Relaxed point defects in LiMgBN2 (I-4m2)

Each is one defect in a periodic cell, named by the atoms that it adds and removes. Nearby atoms may have rearranged, and its site needn't be the most stable one. Unless it was free, the lattice is the bulk crystal's, which may come from another functional.

N in place of one Li atom (B16Li15Mg16N33, charge +4), loosely relaxed in r2SCAN+rVV10:
80
Lattice="7.5166 7.5166 0 -7.5166 7.5166 0 0 7.5166 8.8596" pbc="T T T"
B -3.716 3.751 0.037
B 3.718 3.751 0.036
B -3.741 7.537 0.031
B 3.743 7.537 0.037
B 0.001 7.522 0.082
N 0 11.099 1.151
N 0.002 3.713 1.313
N 0.002 14.941 1.268
N -3.789 7.474 1.362
N 0 7.482 1.407
N 3.796 7.47 1.367
N -3.805 11.183 1.365
N 3.808 11.184 1.366
Mg 0.001 1.806 2.01
Mg 0.002 13.039 2.133
Li -1.856 3.757 2.16
Li 1.86 3.76 2.162
Mg 0.002 5.589 2.231
Li -1.898 7.47 2.245
Li 1.9 7.47 2.249
Li -1.928 11.176 2.216
Li 1.928 11.176 2.216
Mg -3.751 13.089 2.221
Mg 3.753 13.092 2.222
Li -1.848 14.9 2.157
Li 1.851 14.893 2.156
Mg -3.766 9.326 2.272
Mg 3.775 9.329 2.268
Mg 0.004 9.313 2.36
N -1.843 13.043 3.036
N 1.844 13.042 3.038
N -1.88 5.573 3.091
N 1.885 5.575 3.093
N -1.894 9.355 3.141
N 1.905 9.354 3.14
N -5.72 9.309 3.185
N 5.727 9.306 3.19
B -5.616 13.143 4.42
B 5.618 13.145 4.417
B -1.849 13.166 4.369
B 1.849 13.162 4.371
B -1.419 16.944 4.421
B 1.423 16.949 4.415
B -1.91 9.408 4.479
B 1.918 9.408 4.478
N -1.871 13.274 5.706
N 1.869 13.269 5.709
N -1.92 9.459 5.817
N 1.923 9.458 5.816
N -5.625 13.202 5.765
N 5.624 13.201 5.763
N -1.214 17.143 5.798
N 1.215 17.155 5.791
Li -0.001 5.921 6.249
N 0.002 17.289 6.394
Li -0.003 13.196 6.549
Li 0.001 9.461 6.642
Mg -1.853 11.381 6.597
Mg 1.851 11.379 6.595
Li -3.703 13.258 6.606
Li 3.702 13.258 6.6
Mg -1.914 7.569 6.65
Mg 1.91 7.569 6.651
Mg -5.525 11.461 6.718
Mg 5.52 11.46 6.71
Mg -1.838 15.015 6.758
Mg 1.84 15.014 6.755
Li -3.522 9.472 6.99
Li 3.522 9.473 6.993
N -0.007 18.315 7.348
N -0.001 7.511 7.452
N 0.001 11.379 7.497
N -3.709 15.132 7.545
N -3.73 11.352 7.552
N 3.73 11.352 7.551
N 0.002 15.061 7.598
N 3.706 15.127 7.55
B 0 7.462 8.788
B 0.002 11.309 8.829
B -0.005 18.287 8.757

N in place of one Li atom (B16Li15Mg16N33, charge -4), relaxed in r2SCAN+rVV10:
80
Lattice="7.5166 7.5166 0 -7.5166 7.5166 0 0 7.5166 8.8596" pbc="T T T"
B 0.001 7.241 0.246
B 0 11.552 0.252
N 0.006 3.781 1.293
N -3.67 7.488 1.334
N 3.676 7.485 1.338
N -3.67 11.292 1.328
N 3.673 11.297 1.328
N 0.007 15.004 1.289
N 0.005 7.494 1.576
N 0.008 11.277 1.579
Li -1.907 3.735 2.114
Li 1.911 3.735 2.115
Li -5.607 7.532 2.122
Li 5.615 7.531 2.119
Mg -3.698 9.392 2.147
Mg 3.701 9.392 2.14
Mg 0.002 1.876 2.156
Mg -3.751 13.145 2.213
Mg 3.758 13.15 2.219
Mg 0.005 5.576 2.294
Li -1.859 7.481 2.311
Li 1.865 7.481 2.315
Mg 0.006 9.389 2.281
Li -1.855 11.295 2.31
Li 1.863 11.293 2.316
Mg 0.004 13.202 2.285
N -5.623 9.396 2.849
N 5.626 9.395 2.852
N -1.901 5.544 3.095
N 1.913 5.545 3.103
N -1.9 9.388 3.141
N 1.909 9.386 3.147
N -1.898 13.234 3.094
N 1.905 13.232 3.098
B -5.351 9.396 4.175
B 5.354 9.393 4.179
B -5.623 13.092 4.447
B 5.625 13.095 4.438
B -1.888 13.206 4.439
B 1.888 13.205 4.443
B -1.893 9.392 4.477
B 1.894 9.391 4.483
N -2.521 16.906 5.431
N 2.529 16.911 5.426
N -1.809 9.396 5.804
N 1.806 9.395 5.809
N -5.665 13.138 5.771
N 5.656 13.144 5.762
N -1.86 13.162 5.762
N 1.852 13.162 5.766
Li -0.006 5.734 6.601
Li -0.003 9.398 6.648
Mg -1.899 11.295 6.64
Mg 1.893 11.296 6.641
Li -0.005 13.066 6.605
Li -3.753 13.164 6.645
Li 3.751 13.159 6.644
Mg -5.625 15.013 6.646
Mg 5.614 15.015 6.643
Mg -1.464 15.458 6.633
Mg 1.477 15.457 6.633
N 0.006 16.932 6.616
Mg -1.475 18.403 6.636
Mg 1.478 18.403 6.633
Li -3.662 9.395 6.694
Li 3.66 9.394 6.692
N -0.004 7.588 7.486
N -0.003 11.211 7.49
N -3.774 11.257 7.519
N 3.765 11.253 7.519
N -3.761 15.057 7.527
N 3.751 15.056 7.53
N -0.003 14.429 7.845
N -0.01 19.435 7.863
B 0.001 7.501 8.813
B 0.002 11.288 8.817
B -3.707 15.02 8.85
B -3.702 18.799 8.844
B 3.7 18.803 8.844
B 3.706 15.018 8.854

N in place of one Li atom (B16Li15Mg16N33, charge +1, atomic moments summing to 0.7 μB), loosely relaxed in r2SCAN+rVV10:
80
Lattice="7.5166 7.5166 0 -7.5166 7.5166 0 0 7.5166 8.8596" pbc="T T T"
B -0.01 7.311 0.171
B -0.01 11.473 0.168
N -0.006 3.783 1.286
N -3.767 7.523 1.306
N 3.763 7.525 1.32
N -3.767 11.267 1.304
N 3.762 11.267 1.314
N -0.005 15.01 1.282
N -0.003 7.525 1.489
N -0.002 11.267 1.487
Mg -0.008 1.878 2.005
Li 1.877 3.797 2.141
Li -5.64 7.476 2.143
Li -1.883 3.794 2.151
Mg -3.763 5.638 2.191
Mg 3.755 5.635 2.188
Li 5.637 7.479 2.151
Mg -3.745 9.396 2.184
Mg 3.746 9.397 2.193
Mg -0.003 5.622 2.269
Li -1.88 7.514 2.266
Li 1.873 7.515 2.266
Mg -0.002 9.396 2.284
Li -1.881 11.276 2.265
Li 1.874 11.274 2.266
Mg -0.003 13.17 2.268
N -1.902 5.601 3.085
N 1.898 5.599 3.088
N -5.677 9.396 3.057
N -1.918 9.396 3.112
N 1.915 9.394 3.115
N 5.674 9.396 3.086
N -1.904 13.19 3.086
N 1.898 13.19 3.09
B -1.475 16.909 4.337
B 1.499 16.912 4.314
B -1.954 9.393 4.445
B 1.936 9.392 4.448
B -5.626 13.147 4.424
B 5.608 13.149 4.42
B -1.91 13.155 4.421
B 1.891 13.156 4.425
N -1.213 16.907 5.699
N 1.258 16.912 5.679
N -1.979 9.391 5.781
N 1.944 9.39 5.784
N -1.901 13.122 5.757
N 1.867 13.123 5.761
N -5.65 13.18 5.76
N 5.617 13.181 5.756
N 0.028 16.902 6.369
Li -0.017 5.797 6.585
Li -0.015 9.394 6.571
Mg 1.897 11.255 6.648
Li -0.018 12.984 6.583
Li -3.773 13.15 6.58
Li 3.744 13.155 6.579
Mg -1.931 11.254 6.652
Mg -5.617 15.045 6.653
Mg 5.582 15.047 6.654
Li 3.761 16.908 6.739
Mg -1.745 14.915 6.777
Mg 1.719 14.919 6.783
Li -3.813 16.909 6.755
Mg -1.748 18.902 6.774
Mg 1.721 18.899 6.78
N -0.015 7.593 7.469
N -3.865 11.231 7.498
N -0.014 11.192 7.474
N 3.837 11.229 7.487
N -3.677 15.073 7.489
N 3.649 15.072 7.503
N -0.017 14.539 7.739
N -0.016 19.268 7.734
B -0.011 7.519 8.8
B -0.011 11.271 8.805
B -3.715 15.055 8.831
B 3.7 15.058 8.845
B -3.716 18.766 8.829
B 3.7 18.764 8.84

N in place of one Li atom (B16Li15Mg16N33, charge +3, atomic moments summing to 0.7 μB), loosely relaxed in r2SCAN+rVV10:
80
Lattice="7.5166 7.5166 0 -7.5166 7.5166 0 0 7.5166 8.8596" pbc="T T T"
B -3.725 3.748 0.025
B 3.726 3.747 0.023
B -3.734 7.54 0.027
B 3.735 7.539 0.032
B 0.001 7.461 0.105
N 0.003 11.106 1.135
N 0.001 3.704 1.311
N 0.002 14.952 1.283
N -3.791 7.473 1.358
N 0.001 7.469 1.435
N 3.795 7.47 1.364
N -3.802 11.182 1.352
N 3.802 11.185 1.355
Mg -0.001 1.809 2.038
Mg 0.003 13.044 2.129
Li -1.859 3.745 2.177
Li 1.862 3.748 2.178
Mg 0.003 5.582 2.233
Li -1.921 11.179 2.21
Li 1.922 11.179 2.21
Mg -3.748 13.087 2.215
Mg 3.75 13.09 2.216
Li -1.849 14.913 2.186
Li 1.853 14.909 2.188
Li -1.889 7.467 2.252
Li 1.891 7.465 2.252
Mg -3.765 9.328 2.269
Mg 0.003 9.304 2.329
Mg 3.773 9.329 2.264
N -1.841 13.043 3.037
N 1.845 13.041 3.04
N -1.888 5.564 3.091
N 1.894 5.565 3.095
N -1.892 9.362 3.133
N 1.901 9.361 3.132
N -5.712 9.318 3.189
N 5.713 9.318 3.194
B -5.609 13.155 4.421
B -1.847 13.16 4.371
B 1.849 13.157 4.375
B 5.612 13.155 4.417
B -1.438 16.973 4.428
B 1.44 16.974 4.424
B -1.912 9.413 4.471
B 1.917 9.412 4.47
N -1.868 13.264 5.708
N 1.866 13.261 5.712
N -1.927 9.458 5.809
N 1.927 9.457 5.808
N -5.619 13.227 5.765
N 5.618 13.226 5.761
N -1.238 17.128 5.807
N 1.238 17.13 5.803
Li -0.001 5.902 6.298
N 0.001 17.295 6.414
Li 0 9.45 6.643
Mg -1.856 11.376 6.594
Mg 1.853 11.374 6.594
Li -0.001 13.182 6.598
Li -3.695 13.268 6.608
Li 3.696 13.27 6.608
Mg -1.916 7.576 6.655
Mg 1.912 7.577 6.657
Mg -5.524 11.457 6.67
Mg 5.524 11.46 6.668
Mg -1.803 15.03 6.753
Mg 1.806 15.032 6.752
Li -3.553 9.469 6.958
Li 3.552 9.469 6.957
N -0.003 18.391 7.319
N 0 7.522 7.467
N -3.739 11.348 7.542
N 0.001 11.344 7.495
N 3.738 11.347 7.539
N -3.694 15.135 7.541
N 3.695 15.134 7.547
N 0.001 14.959 7.628
B 0 18.337 8.728
B 0.001 7.471 8.802
B 0.001 11.289 8.829

N in place of one Li atom (B16Li15Mg16N33, charge -3, atomic moments summing to 0.6 μB), loosely relaxed in r2SCAN+rVV10:
80
Lattice="7.5166 7.5166 0 -7.5166 7.5166 0 0 7.5166 8.8596" pbc="T T T"
B 0 7.271 0.256
B -0.001 11.515 0.283
N 0.007 3.797 1.291
N -3.67 7.48 1.318
N 3.681 7.478 1.324
N -3.668 11.297 1.307
N 3.678 11.3 1.309
N 0.007 14.985 1.289
N 0.006 7.504 1.586
N 0.008 11.277 1.612
Mg 0.004 1.872 2.104
Li -1.902 3.74 2.104
Li 1.913 3.741 2.104
Li -5.605 7.519 2.112
Li 5.618 7.52 2.111
Mg -3.7 9.39 2.12
Mg 3.713 9.392 2.116
Mg -3.751 13.143 2.215
Mg 3.762 13.147 2.216
Mg 0.007 5.583 2.309
Li -1.864 7.482 2.317
Li 1.874 7.48 2.32
Mg 0.006 9.39 2.327
Li -1.863 11.295 2.323
Li 1.875 11.294 2.327
Mg 0.007 13.198 2.316
N -5.625 9.392 2.822
N 5.635 9.391 2.83
N -1.901 5.545 3.11
N 1.915 5.546 3.116
N -1.916 9.384 3.14
N 1.929 9.383 3.141
N -1.905 13.232 3.114
N 1.918 13.23 3.12
B -5.387 9.382 4.151
B 5.39 9.382 4.158
B -1.904 9.39 4.475
B 1.908 9.388 4.476
B -5.626 13.084 4.458
B 5.629 13.085 4.452
B -1.891 13.22 4.457
B 1.893 13.218 4.463
N -2.429 16.891 5.429
N 2.421 16.892 5.424
N -1.825 9.396 5.803
N 1.818 9.394 5.804
N -5.676 13.116 5.786
N 5.664 13.117 5.78
N -1.854 13.194 5.785
N 1.842 13.191 5.79
Li -3.681 9.398 6.636
Li -0.003 9.4 6.646
Li 3.671 9.398 6.638
Mg -1.901 11.299 6.637
Mg 1.892 11.298 6.638
Li -0.006 13.081 6.646
Li -3.755 13.164 6.645
Li 3.748 13.165 6.645
Mg -5.622 15.012 6.646
Mg 5.611 15.013 6.642
N -0.001 16.99 6.644
Mg -1.555 18.481 6.623
Mg 1.549 18.478 6.626
Li -0.007 5.719 6.657
Mg -1.562 15.385 6.664
Mg 1.559 15.388 6.665
N -0.006 7.573 7.486
N -3.797 11.249 7.497
N -0.004 11.223 7.488
N 3.789 11.248 7.496
N -3.73 15.072 7.509
N 3.723 15.072 7.515
N -0.006 14.51 7.839
N -0.01 19.337 7.872
B 0.001 7.487 8.815
B 0.001 11.301 8.816
B -3.695 15.022 8.836
B 3.697 15.021 8.842
B -3.69 18.801 8.824
B 3.691 18.802 8.825

N in place of one Mg atom (B16Li16Mg15N33, charge +1), loosely relaxed in r2SCAN+rVV10:
80
Lattice="7.5166 7.5166 0 -7.5166 7.5166 0 0 7.5166 8.8596" pbc="T T T"
B -3.706 3.738 0.032
B 3.705 3.735 0.02
B -3.808 7.538 0.022
B 3.809 7.535 0.037
B -0.006 7.553 0.031
B -0.005 11.237 0.029
N -0.007 4.209 1.14
N -0.005 14.602 1.148
N -3.875 7.535 1.363
N 3.862 7.537 1.379
N -0.013 7.613 1.36
N -0.012 11.187 1.358
N -3.879 11.258 1.36
N 3.865 11.257 1.374
Li -1.694 3.852 1.998
Li 1.69 3.869 1.987
Li -1.697 14.944 2.01
Li 1.696 14.924 1.999
Mg 3.731 9.399 2.141
Li 1.901 7.545 2.198
Li -1.932 7.551 2.192
Mg -3.797 9.398 2.164
Li -1.932 11.244 2.19
Li 1.901 11.249 2.197
Mg -0.009 5.806 2.278
Mg -0.017 9.401 2.297
Mg -0.009 12.994 2.277
Mg -3.764 13.152 2.264
Mg 3.753 13.156 2.264
N 0.067 16.905 2.484
N -1.891 5.685 3.114
N 1.878 5.687 3.117
N -6.277 9.385 3.139
N -1.967 9.398 3.078
N 1.931 9.397 3.079
N 6.421 9.383 3.14
N -1.894 13.108 3.115
N 1.88 13.105 3.118
B -1.974 9.392 4.417
B 1.954 9.392 4.417
B 5.614 13.166 4.449
B -1.906 13.138 4.45
B 1.9 13.135 4.453
B -5.619 13.168 4.452
B -1.345 16.9 4.517
B 1.437 16.902 4.527
N -1.964 9.388 5.748
N 1.96 9.387 5.747
N -1.811 16.906 5.73
N -5.609 13.141 5.789
N 5.612 13.139 5.786
N -1.909 13.162 5.787
N 1.911 13.159 5.79
N 1.838 16.907 5.76
Li 0 5.661 6.612
Mg -1.89 7.523 6.624
Mg 1.892 7.526 6.627
Li 0 9.393 6.581
Mg -1.889 11.258 6.619
Mg 1.888 11.254 6.621
Li -0.001 13.121 6.607
Li 3.764 13.148 6.674
Li -3.756 13.153 6.674
Mg -1.872 14.984 6.7
Mg 1.88 14.979 6.715
Li -3.759 16.908 6.68
Li 3.766 16.907 6.704
Mg -1.872 18.83 6.698
Mg 1.88 18.835 6.713
Li 0.008 16.908 6.839
N 0.001 7.547 7.389
N 0.001 11.235 7.386
N 3.773 11.248 7.545
N 0.001 15.032 7.549
N -3.741 15.053 7.548
N 0.002 18.783 7.547
N -3.766 11.255 7.558
N 3.75 15.044 7.563
B -0.002 11.459 8.711
B -0.001 22.371 8.716

N in place of one Mg atom (B16Li16Mg15N33, charge +3), loosely relaxed in r2SCAN+rVV10:
80
Lattice="7.5166 7.5166 0 -7.5166 7.5166 0 0 7.5166 8.8596" pbc="T T T"
B -0.007 7.522 0.015
B -0.006 11.291 0.015
B -0.002 0.406 0.176
N -0.011 3.843 1.224
N -3.735 7.445 1.324
N 3.72 7.446 1.331
N -0.01 7.496 1.349
N -3.841 11.194 1.308
N 3.825 11.2 1.311
N -0.009 11.269 1.351
N -0.001 15.301 1.563
Li -1.762 3.745 1.985
Li 1.741 3.747 1.984
Mg -3.526 9.339 1.979
Mg 3.503 9.339 1.971
Li -5.507 7.349 2.089
Li 5.495 7.356 2.095
Mg -0.009 5.606 2.209
Mg -0.012 9.372 2.213
Li -1.895 11.27 2.215
Li 1.874 11.271 2.217
Mg -3.843 13.061 2.235
Mg 3.828 13.066 2.24
Li -1.828 7.438 2.312
Li 1.808 7.436 2.312
Mg -0.009 13.017 2.359
N -0.002 16.165 2.611
N -1.909 13.158 3.047
N 1.893 13.157 3.048
N -1.861 5.543 3.145
N 1.845 5.541 3.145
N -1.878 9.383 3.084
N 1.859 9.383 3.083
N -1.182 16.45 3.11
N 1.183 16.46 3.097
B -1.896 9.406 4.424
B 1.878 9.405 4.422
B -1.918 13.198 4.394
B 1.903 13.196 4.394
B 1.404 16.805 4.443
B -1.841 5.651 4.479
B 1.827 5.65 4.478
B -1.407 16.802 4.452
N -1.913 13.225 5.723
N 1.899 13.221 5.724
N -1.807 16.981 5.665
N 1.797 16.979 5.659
N -1.898 9.434 5.758
N 1.88 9.433 5.756
N -5.701 13.256 5.817
N 5.687 13.255 5.817
Li -3.751 9.451 6.621
Li -0.008 9.526 6.562
Li 3.732 9.453 6.621
Mg -1.893 11.333 6.6
Mg 1.874 11.332 6.603
Li -3.783 13.219 6.606
Li -0.007 13.176 6.595
Li 3.77 13.218 6.608
Li -0.007 5.7 6.703
Mg -1.889 7.606 6.676
Mg 1.872 7.605 6.676
Mg -5.66 11.378 6.657
Mg 5.648 11.38 6.66
Mg -1.875 15.031 6.68
Mg 1.866 15.03 6.679
Li -0.007 16.964 6.818
N -0.009 11.338 7.412
N -3.787 11.315 7.492
N 3.772 11.311 7.49
N -3.742 15.116 7.511
N -0.005 15.093 7.528
N 3.73 15.115 7.518
N -0.004 18.824 7.537
N -0.006 7.694 7.754
B -3.735 11.258 8.824
B -0.01 11.344 8.758
B 3.72 11.255 8.822
B -3.731 15.023 8.84
B 3.718 15.023 8.846

N in place of one Mg atom (B16Li16Mg15N33, charge -1), loosely relaxed in r2SCAN+rVV10:
80
Lattice="7.5166 7.5166 0 -7.5166 7.5166 0 0 7.5166 8.8596" pbc="T T T"
B -3.675 3.754 0.035
B 3.685 7.418 0.013
B 0.018 7.539 0.013
B -3.719 7.559 0.008
B 0.001 11.311 0.033
B 7.366 7.655 0.138
N 0.111 4.247 1.063
N -3.758 11.213 1.244
N 3.591 7.375 1.34
N -3.726 7.555 1.339
N 0.019 7.649 1.342
N 3.892 11.254 1.373
N 0.036 11.369 1.366
N -0.314 15.221 1.495
Li -1.487 3.376 1.68
N 6.335 8.985 1.817
Li 1.471 3.373 2.133
Li 5.372 7.254 2.123
Mg 3.837 9.312 2.136
Li -1.895 11.289 2.128
Mg 3.544 5.47 2.231
Mg -3.67 5.668 2.23
Li -1.847 7.611 2.225
Mg -3.705 9.427 2.249
Mg 0.053 9.484 2.239
Li 1.954 11.329 2.196
Mg -0.008 5.779 2.263
Li 1.858 7.544 2.293
Li -5.751 7.725 2.323
Mg -0.062 13.205 2.323
N 1.883 13.231 3.029
N 5.676 8.908 3.099
N -1.816 9.474 3.105
N 1.963 9.458 3.069
N -2.006 13.048 3.07
N 1.799 5.721 3.245
N -1.857 5.817 3.166
N -5.417 9.411 3.235
B -1.858 9.404 4.436
B 1.937 9.382 4.402
B -1.978 13.116 4.402
B 1.914 13.211 4.367
B -1.662 16.695 4.403
B -1.831 5.726 4.489
B -5.531 9.408 4.544
B -5.692 13.193 4.571
N 1.899 9.336 5.737
N -1.926 13.166 5.736
N 1.934 13.173 5.702
N -1.798 16.88 5.716
N -1.889 9.355 5.775
N 5.705 13.164 5.83
N -5.663 13.162 5.912
N 1.883 16.911 5.891
Mg 1.909 11.265 6.532
Li 0.012 13.14 6.536
Li 0.013 9.422 6.608
Li 3.793 9.375 6.578
Mg -1.882 11.269 6.595
Li 3.797 13.142 6.624
Mg -1.847 18.767 6.596
Li -3.762 13.167 6.691
Mg -5.634 15.049 6.735
Mg -1.855 15.008 6.661
Mg 1.895 15.013 6.661
Mg 5.646 15.034 6.699
Li 0.04 16.884 6.698
Li 3.756 16.891 6.696
Mg 1.887 18.776 6.716
Li 0.004 20.664 6.759
N 0.028 11.276 7.314
N 3.773 11.24 7.431
N 0.011 14.97 7.534
N 3.772 14.992 7.541
N -3.725 15.067 7.527
N -3.725 11.283 7.558
N -0.017 18.766 7.561
N 0.009 7.56 7.687
B 0.08 11.527 8.638
B 3.758 11.226 8.773

N in place of one Mg atom (B16Li16Mg15N33, charge -3), loosely relaxed in r2SCAN+rVV10:
80
Lattice="7.5166 7.5166 0 -7.5166 7.5166 0 0 7.5166 8.8596" pbc="T T T"
B 3.684 3.724 0.021
B 3.685 7.485 0
B -0.012 11.241 0.049
B 3.777 11.223 0
B -3.764 7.476 0.063
B -0.008 7.505 0.05
N -0.145 2.633 0.828
N -0.007 4.304 1.048
N 0.138 14.662 1.24
N 3.606 7.428 1.317
N 3.786 11.187 1.331
N -3.744 7.419 1.392
N -0.023 7.541 1.381
N -3.856 11.169 1.352
N -0.032 11.173 1.376
Li 1.488 3.234 1.809
Li -1.633 3.463 1.913
Li -1.901 7.487 2.223
Li 1.87 7.517 2.22
Mg 3.866 9.258 2.244
Li -1.956 11.163 2.188
Li 1.908 11.193 2.179
Li 1.822 14.937 2.184
Li -0.333 16.348 2.227
Mg -3.821 9.313 2.284
Mg -0.006 9.36 2.284
Mg -0.097 13.042 2.296
Mg 3.813 13.036 2.273
Mg -3.809 13.104 2.263
Mg 0.016 5.711 2.361
N -5.635 9.212 3.149
N -1.909 9.332 3.088
N 1.901 9.365 3.089
N 1.893 12.997 3.108
N -1.877 5.724 3.203
N 1.874 5.789 3.235
N -1.959 12.858 3.17
N 5.559 9.501 3.262
B -1.94 9.355 4.42
B 1.938 9.369 4.422
B 1.908 13.117 4.433
B -1.964 13.073 4.476
B 5.628 13.19 4.529
B 1.844 16.847 4.463
B -5.635 13.225 4.555
B -1.922 16.969 4.571
N -1.962 9.379 5.75
N 1.96 9.381 5.756
N -1.959 13.224 5.808
N 1.913 13.21 5.765
N 1.821 16.933 5.813
N -5.64 13.164 5.893
N 5.627 13.162 5.867
N -1.883 16.934 5.926
Li -0.009 9.418 6.624
Mg -1.891 11.286 6.598
Mg 1.864 11.295 6.591
Li -0.022 13.152 6.644
Li 3.721 16.917 6.642
Li -3.777 13.17 6.726
Li 3.744 13.187 6.688
Mg -1.891 15.05 6.702
Mg -5.643 15.068 6.707
Mg 1.856 15.053 6.662
Mg 5.623 15.065 6.709
Li -3.753 16.93 6.704
Li -0.021 16.925 6.7
Mg -1.892 18.813 6.721
Mg 1.863 18.792 6.676
Li -0.006 20.706 6.725
N -0.006 11.298 7.275
N -0.014 7.572 7.475
N -3.762 11.265 7.522
N 3.72 11.313 7.545
N 3.736 15.062 7.518
N -0.003 15.027 7.572
N -3.771 15.056 7.589
N -0.002 18.816 7.575
B -0.04 11.115 8.658
B 0.045 22.419 8.817

N in place of one Mg atom (B16Li16Mg15N33, charge -5), loosely relaxed in r2SCAN+rVV10:
80
Lattice="7.5166 7.5166 0 -7.5166 7.5166 0 0 7.5166 8.8596" pbc="T T T"
B -0.013 7.4 0.005
B -0.014 11.385 0.02
N 0.126 3.902 1.186
N -3.548 7.501 1.194
N -3.56 11.23 1.199
N 3.564 11.29 1.21
N 3.659 7.449 1.283
N 0.041 7.494 1.335
N 0.025 11.278 1.347
N -0.095 14.934 1.276
Mg 3.708 5.529 2.139
Mg -3.757 5.65 2.146
Mg 0.031 9.382 2.122
Mg -0.043 5.595 2.191
Li -1.839 7.526 2.177
Li 1.887 7.479 2.225
Mg -3.719 9.354 2.199
Mg 3.746 9.434 2.204
Li -1.835 11.25 2.172
Li 1.864 11.264 2.202
Mg 0.044 13.177 2.201
Li 5.635 7.608 2.298
Li 6.552 10.283 2.381
Li 0.948 16.002 2.631
Li -6.113 10.926 2.745
N -1.765 9.385 3.014
N 1.826 9.377 3.03
N -1.897 13.087 3.032
N 1.856 5.624 3.1
N -1.893 5.761 3.085
N 1.894 13.039 3.106
N 5.249 9.197 3.335
N -5.05 9.443 3.533
N 0.072 17.292 3.946
B -1.852 9.381 4.337
B 1.856 5.643 4.43
B -1.884 5.71 4.407
B 1.875 9.379 4.357
B -1.893 13.115 4.361
B 1.894 13.115 4.429
B -1.332 16.965 4.4
B 1.424 17.046 4.529
N -1.867 9.385 5.677
N 1.873 9.387 5.692
N -1.874 13.126 5.696
N 5.643 13.2 5.748
N -5.669 13.185 5.766
N 1.878 13.151 5.768
N -1.739 16.919 5.834
N 1.708 16.911 5.976
Li -3.881 9.413 6.198
Li 3.871 9.392 6.368
Mg 5.684 11.257 6.527
Mg -1.852 15.062 6.509
Li -0.021 5.706 6.631
Mg 1.883 7.548 6.631
Mg -1.897 7.556 6.629
Li -0.001 9.401 6.556
Mg -1.89 11.247 6.581
Mg 1.891 11.25 6.59
Li -0.01 13.105 6.593
Li -3.76 13.161 6.563
Li 3.766 13.157 6.598
Mg 1.84 15.061 6.631
Mg 1.818 18.776 6.63
Li -0.033 16.917 6.778
N -0.004 11.228 7.393
N -3.742 11.32 7.411
N 3.76 11.277 7.4
N -3.755 15.02 7.397
N -0.002 7.586 7.471
N -0.047 14.849 7.542
N 3.769 14.996 7.476
N -0.037 18.989 7.559
B -3.829 11.297 8.75
B 0.051 11.32 8.744
B -3.658 15.022 8.735
B -3.667 18.766 8.737
B 3.722 14.985 8.813
B 7.481 15.025 8.826

N in place of one Mg atom (B16Li16Mg15N33, charge +2, atomic moments summing to 0.7 μB), loosely relaxed in r2SCAN+rVV10:
80
Lattice="7.5166 7.5166 0 -7.5166 7.5166 0 0 7.5166 8.8596" pbc="T T T"
B -3.742 7.515 0.002
B -0.007 7.537 0.004
B 3.729 7.515 0.007
B -0.007 11.283 0.005
B -0.004 0.351 0.168
N -0.009 3.92 1.193
N -3.764 7.452 1.344
N -0.011 7.528 1.34
N 3.748 7.453 1.349
N -3.874 11.185 1.317
N 3.855 11.187 1.319
N -0.01 11.278 1.342
N -0.002 15.262 1.555
Li -1.701 3.678 2.06
Li 1.684 3.68 2.06
Mg -3.628 9.339 2.061
Mg 3.607 9.341 2.054
Mg -0.008 5.642 2.197
Mg -0.01 9.39 2.211
Li -1.908 11.261 2.188
Li 1.888 11.261 2.189
Mg -3.851 13.056 2.232
Mg 3.835 13.058 2.235
Li -1.979 14.881 2.166
Li 1.968 14.875 2.165
Li -1.85 7.465 2.281
Li 1.829 7.464 2.281
Mg -0.008 13.057 2.338
N -0.004 16.332 2.484
N -1.851 5.575 3.145
N 1.836 5.577 3.147
N -6.297 9.048 3.059
N 6.294 9.045 3.066
N -1.893 9.385 3.08
N 1.877 9.384 3.08
N -1.919 13.117 3.056
N 1.902 13.113 3.059
B -1.899 9.399 4.42
B 1.883 9.398 4.419
B -1.93 13.171 4.398
B 1.914 13.166 4.401
B -1.424 16.791 4.417
B 1.417 16.792 4.412
B -1.839 5.664 4.479
B 1.825 5.665 4.481
N -1.823 16.961 5.649
N 1.811 16.961 5.645
N -1.927 13.215 5.729
N 1.911 13.211 5.732
N -1.896 9.42 5.755
N 1.881 9.419 5.754
N -5.696 13.246 5.821
N 5.681 13.245 5.82
Li -3.761 9.44 6.614
Li 3.746 9.442 6.612
Li -0.007 9.511 6.585
Mg -5.659 11.346 6.632
Mg -1.895 11.321 6.604
Mg 1.879 11.319 6.605
Mg 5.648 11.348 6.633
Li -3.786 13.21 6.636
Li -0.008 13.182 6.588
Li 3.772 13.211 6.636
Mg -1.891 7.593 6.693
Mg 1.875 7.594 6.694
Mg -1.877 15.043 6.655
Mg 1.867 15.044 6.653
Li -0.008 20.721 6.72
Li -0.005 16.949 6.76
N -0.007 11.337 7.388
N -3.789 11.3 7.502
N 3.775 11.3 7.5
N -3.737 15.111 7.53
N -0.005 15.086 7.52
N 3.725 15.11 7.535
N -0.005 18.803 7.527
N -0.007 7.666 7.736
B -0.007 11.387 8.734
B -3.721 11.24 8.835
B 3.706 11.239 8.833
